Relaxed structures from a DFT study of one NH3 molecule on free-standing graphene with a ten-atom hole (two fused rings) whose 8 rim atoms each carry one H

They can include metastable forms, forms that only their symmetry keeps from distorting, and reference structures, such as a clean host or a free molecule. Many lattices were held, and may come from another functional. Learned potentials proposed many of the starting structures, and made any amorphous part.

A sheet (86 C, 11 H and 1 N atoms), relaxed in r2SCAN+rVV10:
98
Lattice="14.7362 8.508 0 -14.7362 8.508 0 0 0 14" pbc="T T F"
C -11.632 8.125 5.943
H -12.596 8.62 5.911
C 1.883 14.521 5.936
H 0.973 15.108 5.917
C -3.09 1.784 5.982
H -0.974 1.906 5.953
H 2.186 1.972 5.991
C -4.318 2.493 6.002
C -1.884 2.494 5.977
C 3.118 2.512 5.994
H 0.616 2.877 6.004
C -6.755 3.901 6.013
C -4.303 3.905 6.01
C -1.847 3.877 5.998
C 3.086 3.904 6.003
C 5.529 3.902 6.003
C 0.618 3.955 6.005
C -7.98 4.608 6.009
C -5.532 4.614 6.015
C -3.074 4.605 6.009
C -0.598 4.613 6.004
C 1.838 4.623 6.006
C 4.306 4.616 6.005
C 6.76 4.61 6.006
C -10.418 6.015 5.981
C -7.974 6.024 6.007
C -5.527 6.026 6.016
C -3.072 6.023 6.015
C -0.612 6.032 6.009
C 1.846 6.037 6.008
C 4.303 6.038 6.008
C 6.76 6.032 6.007
C 9.207 6.023 6.002
C -11.646 6.723 5.952
C -9.202 6.733 5.994
C -6.754 6.734 6.013
C -4.296 6.731 6.017
C -1.842 6.737 6.012
C 0.615 6.739 6.009
C 3.077 6.745 6.009
C 5.529 6.743 6.009
C 7.981 6.735 6.005
C 10.443 6.72 5.994
C -9.21 8.148 5.993
C -1.843 8.148 6.012
C -6.759 8.153 6.011
C -4.3 8.15 6.016
C 0.613 8.159 6.008
C 3.075 8.16 6.008
C 5.529 8.158 6.01
C 7.984 8.159 6.007
C 10.454 8.171 5.988
H 12.597 8.395 5.958
C -10.455 8.846 5.974
C -7.984 8.858 6.004
C -5.528 8.859 6.014
C -3.074 8.857 6.014
C -0.612 8.858 6.008
C 1.844 8.869 6.005
C 4.3 8.867 6.008
C 6.759 8.864 6.01
C 9.21 8.869 6.001
C 11.633 8.889 5.969
C -10.442 10.297 5.987
C -7.98 10.282 6.002
C -5.528 10.274 6.011
C -3.076 10.273 6.01
C -0.615 10.278 6.002
C 1.843 10.28 5.998
C 4.297 10.286 6.005
C 6.755 10.284 6.011
C 9.203 10.284 6.006
C -9.206 10.994 5.998
C -6.759 10.985 6.007
C -4.302 10.979 6.01
C -1.845 10.981 6.003
C 0.612 10.985 5.993
C 3.073 10.994 5.997
C 5.528 10.992 6.007
C 7.974 10.993 6.011
C -6.759 12.407 6.007
C -4.304 12.401 6.006
C -1.837 12.395 5.997
C 0.599 12.405 5.979
C 3.075 12.412 5.985
C 5.533 12.403 6.004
C -5.528 13.115 6.005
C -3.085 13.114 6
C -0.616 13.064 5.983
C 1.849 13.139 5.965
C 4.304 13.112 5.99
H -0.613 14.143 5.974
C -3.116 14.507 5.995
H -2.184 15.049 5.991
N -0.231 16.582 7.667
H 0.719 16.599 8.031
H 14.033 8.881 8.066
H -0.672 15.768 8.089

A sheet (86 C, 11 H and 1 N atoms), relaxed in r2SCAN+rVV10:
98
Lattice="14.7362 8.508 0 -14.7362 8.508 0 0 0 14" pbc="T T F"
C -3.087 1.789 5.94
H -0.97 1.913 5.913
H 2.189 1.978 5.937
C -1.88 2.5 5.934
C 3.122 2.519 5.942
H 0.62 2.884 5.949
C -1.843 3.883 5.95
C -10.414 6.021 5.941
C -11.643 6.729 5.915
C -9.199 6.739 5.95
C -11.629 8.131 5.907
C -9.206 8.154 5.947
H 12.599 8.399 5.919
H -12.592 8.626 5.88
C -10.451 8.853 5.931
C 11.636 8.895 5.93
C -10.438 10.303 5.939
C -9.202 11.001 5.95
C 0.602 12.41 5.948
C 3.079 12.417 5.948
C 1.852 13.144 5.932
C 4.308 13.118 5.949
C 1.886 14.526 5.904
H 0.975 15.112 5.888
C -4.314 2.499 5.957
C -6.752 3.907 5.966
C -4.3 3.911 5.962
C 3.09 3.91 5.95
C 5.533 3.909 5.955
C 0.621 3.962 5.952
C -7.977 4.614 5.963
C -5.528 4.62 5.967
C -3.071 4.611 5.961
C -0.595 4.619 5.953
C 1.842 4.629 5.954
C 4.309 4.623 5.955
C 6.764 4.616 5.96
C -7.97 6.03 5.96
C -5.523 6.032 5.968
C -3.068 6.029 5.965
C -0.608 6.038 5.959
C 1.849 6.043 5.958
C 4.307 6.044 5.96
C 6.763 6.038 5.962
C 9.21 6.029 5.963
C -6.751 6.74 5.965
C -4.293 6.737 5.968
C -1.839 6.743 5.964
C 0.619 6.745 5.96
C 5.532 6.749 5.963
C 7.984 6.741 5.963
C 10.446 6.726 5.961
C 3.081 6.751 5.96
C -6.755 8.159 5.963
C -4.296 8.156 5.969
C -1.839 8.154 5.967
C 0.617 8.165 5.962
C 3.079 8.166 5.962
C 5.533 8.164 5.965
C 7.988 8.165 5.964
C 10.457 8.177 5.95
C -7.981 8.864 5.956
C -5.525 8.865 5.967
C -3.071 8.863 5.969
C -0.609 8.864 5.965
C 1.847 8.875 5.961
C 4.304 8.873 5.964
C 6.763 8.871 5.966
C 9.213 8.875 5.96
C -7.977 10.288 5.955
C -5.524 10.28 5.967
C -3.073 10.279 5.97
C -0.611 10.284 5.964
C 1.846 10.286 5.957
C 4.301 10.293 5.962
C 6.759 10.29 5.966
C 9.206 10.29 5.962
C -6.755 10.991 5.962
C -4.299 10.986 5.969
C -1.841 10.987 5.968
C 0.616 10.992 5.956
C 3.076 11 5.957
C 5.531 10.998 5.964
C 7.978 10.999 5.966
C -6.755 12.413 5.963
C -4.301 12.407 5.969
C -1.833 12.401 5.969
C 5.537 12.409 5.96
C -5.525 13.121 5.966
C -3.081 13.121 5.972
C -0.612 13.071 5.959
H -0.609 14.149 5.959
C -3.112 14.513 5.971
H -2.179 15.055 5.976
N -0.312 16.438 7.697
H 13.944 8.734 8.094
H -0.746 15.621 8.12
H 0.637 16.463 8.061

A sheet (86 C, 11 H and 1 N atoms), relaxed in r2SCAN+rVV10:
98
Lattice="14.7362 8.508 0 -14.7362 8.508 0 0 0 14" pbc="T T F"
H -0.771 15.765 5.897
H 0.647 16.548 5.937
H 13.987 8.876 5.973
N -0.29 16.55 6.33
H 2.192 1.978 7.989
C -4.312 2.499 8.013
C 3.125 2.518 7.991
H 0.622 2.884 8.006
C -6.749 3.908 7.979
C -4.298 3.911 7.998
C -1.841 3.884 8.025
C 3.092 3.91 7.988
C 5.535 3.909 7.986
C 0.624 3.962 8.003
C -7.974 4.614 7.976
C -5.526 4.62 7.982
C -3.068 4.611 8.002
C -0.592 4.619 8.01
C 1.844 4.629 7.992
C 4.311 4.623 7.986
C 6.766 4.616 7.985
C -10.412 6.021 7.996
C -7.968 6.031 7.976
C -5.521 6.032 7.976
C -3.066 6.029 7.988
C -0.606 6.038 7.997
C 1.852 6.043 7.988
C 4.309 6.044 7.983
C 6.766 6.038 7.986
C 9.213 6.029 7.999
C -11.64 6.729 8.025
C -9.196 6.739 7.985
C -6.748 6.74 7.974
C -4.29 6.737 7.979
C -1.836 6.743 7.99
C 0.621 6.745 7.989
C 5.535 6.749 7.982
C 7.987 6.741 7.994
C 10.448 6.726 8.012
C 3.083 6.751 7.983
C -11.626 8.131 8.034
C -9.204 8.154 7.988
C -6.753 8.159 7.975
C -4.294 8.156 7.977
C -1.837 8.154 7.984
C 0.619 8.165 7.985
C 3.081 8.166 7.98
C 5.535 8.164 7.98
C 7.99 8.165 7.992
C 10.459 8.177 8.031
C -10.448 8.853 8.006
C -7.978 8.864 7.98
C -5.522 8.865 7.975
C -3.068 8.864 7.979
C -0.607 8.864 7.984
C 1.849 8.875 7.983
C 4.306 8.873 7.978
C 6.765 8.871 7.982
C 9.215 8.875 8.006
C -10.436 10.303 7.996
C -7.974 10.288 7.984
C -5.522 10.28 7.978
C -3.07 10.279 7.98
C -0.609 10.285 7.985
C 1.849 10.286 7.986
C 4.303 10.292 7.978
C 6.761 10.29 7.979
C 9.208 10.29 8.001
C -9.2 11.001 7.989
C -6.753 10.992 7.981
C -4.296 10.986 7.981
C -1.839 10.987 7.984
C 0.618 10.992 7.99
C 3.079 11 7.983
C 5.534 10.998 7.977
C 7.98 10.999 7.984
C -6.753 12.413 7.985
C -4.298 12.408 7.987
C -1.83 12.402 7.987
C 0.605 12.411 7.999
C 3.082 12.417 7.992
C 5.539 12.409 7.978
C -5.522 13.121 7.989
C -3.079 13.121 7.99
C -0.61 13.071 7.992
C 1.855 13.144 8.011
C 4.311 13.118 7.988
H -0.606 14.149 7.992
C -3.11 14.513 8.002
C 1.889 14.527 8.039
H -2.177 15.056 8.005
C -3.085 1.79 8.051
H -0.969 1.915 8.103
C -1.879 2.501 8.063
H 12.6 8.4 8.096
H -12.589 8.626 8.067
C 11.637 8.896 8.069
H 0.979 15.113 8.06
